Relaxed surfaces of HfTeS (P2/m)

Miller indices refer to the conventional cell with roughly a = 13.0 Å, b = 3.8 Å, c = 14.2 Å, beta = 112.6°. A slab's termination, or an adsorbate's site, needn't be the most stable one. Unless it was free, the lattice is the bulk crystal's, which may come from another functional.

A (20-1) slab (16 Hf, 16 S and 16 Te atoms), relaxed in r2SCAN+rVV10:
48
Lattice="3.8053 0 0 0 26.2464 0 0 0 25.1254" pbc="T T F"
Te 0 2.264 7.46
Te 0 8.816 7.516
Te 1.903 18.438 7.512
Te 1.903 25.049 7.482
S 0 21.804 7.914
S 1.903 5.609 7.95
S 1.903 12.137 7.969
S 0 15.249 8.027
Hf 0 -0.002 9.264
Hf 1.903 3.461 9.277
Hf 0 6.554 9.319
Hf 1.903 10.013 9.337
Hf 0 19.687 9.3
Hf 1.903 22.778 9.268
Hf 0 13.119 9.388
Hf 1.903 16.224 9.389
S 1.903 20.662 10.65
S 0 4.402 10.651
S 0 10.966 10.72
S 1.903 14.119 10.799
Te 1.903 1.179 11.055
Te 1.903 7.75 11.147
Te 0 23.99 11.071
Te 0 17.477 11.17
Te 1.903 4.869 13.978
Te 0 21.389 13.955
Te 1.903 11.441 14.07
Te 0 14.876 14.054
S 1.903 24.746 14.326
S 0 1.653 14.406
S 0 8.217 14.475
S 1.903 18.204 14.476
Hf 1.903 22.641 15.736
Hf 0 25.747 15.738
Hf 1.903 2.606 15.788
Hf 0 6.066 15.806
Hf 1.903 9.158 15.848
Hf 0 19.178 15.825
Hf 0 12.621 15.861
Hf 1.903 16.088 15.858
S 0 23.617 17.099
S 1.903 0.482 17.156
S 1.903 7.011 17.175
S 0 17.061 17.211
Te 0 3.803 17.609
Te 1.903 13.816 17.644
Te 1.903 20.428 17.613
Te 0 10.355 17.666

A (30-1) slab (24 Hf, 24 S and 24 Te atoms), relaxed in r2SCAN+rVV10 with the first 35 atoms held:
72
Lattice="3.8053 0 0 0 39.4006 0 0 0 29.7048" pbc="T T F"
S 1.903 18.803 11.811
Te 0 15.441 11.912
Hf 0 26.456 11.907
S 1.903 34.108 12.002
Hf 1.903 23.382 12.386
Te 1.903 12.049 12.489
Hf 0 19.968 13
Te 0 31.036 12.996
S 1.903 27.665 13.141
S 0 8.929 13.438
Te 1.903 5.544 13.548
Hf 1.903 16.92 13.499
S 0 24.562 13.584
Hf 0 13.511 14.062
S 0 2.46 14.54
Hf 1.903 10.101 14.625
Te 1.903 21.478 14.576
S 0 18.093 14.686
S 1.903 38.757 14.982
Hf 0 7.053 15.124
Te 0 35.386 15.127
Te 1.903 14.972 15.635
Hf 1.903 3.639 15.738
S 1.903 32.314 16.121
Hf 0 0.566 16.217
Te 0 11.581 16.211
Te 0 28.951 16.223
S 1.903 8.218 16.313
Hf 1.903 36.893 16.696
Te 1.903 25.56 16.8
Te 0 5.146 17.307
Hf 0 33.479 17.31
S 1.903 1.775 17.452
Hf 1.903 30.431 17.81
S 0 38.072 17.894
Te 0 1.973 7.584
S 1.903 5.415 7.64
Te 1.903 37.933 8.16
Hf 0 6.436 9.026
S 0 34.807 9.117
Hf 1.903 3.412 9.183
Te 1.903 31.429 9.237
Hf 0 39.395 9.726
Te 1.903 8.197 10.068
S 0 28.348 10.231
Hf 1.903 35.98 10.3
S 0 4.516 10.508
S 1.903 25.246 10.676
Te 0 21.878 10.814
Hf 0 32.935 10.817
Te 1.903 1.45 11.3
Hf 1.903 29.525 11.424
Te 0 37.474 11.878
S 0 22.44 17.769
Te 1.903 19.076 17.875
Hf 0 27.024 18.37
S 0 16.002 18.843
Hf 1.903 23.623 18.945
Te 1.903 34.987 18.886
S 0 31.6 19
S 1.903 12.967 19.127
Hf 0 20.578 19.47
Te 0 9.283 19.654
Te 1.903 28.484 19.941
Hf 1.903 17.179 20.042
Hf 0 14.109 20.515
Te 0 25.098 20.538
Hf 1.903 11.072 20.638
S 1.903 21.741 20.647
Te 0 18.647 21.644
S 1.903 15.269 21.743
S 0 12.099 22.04
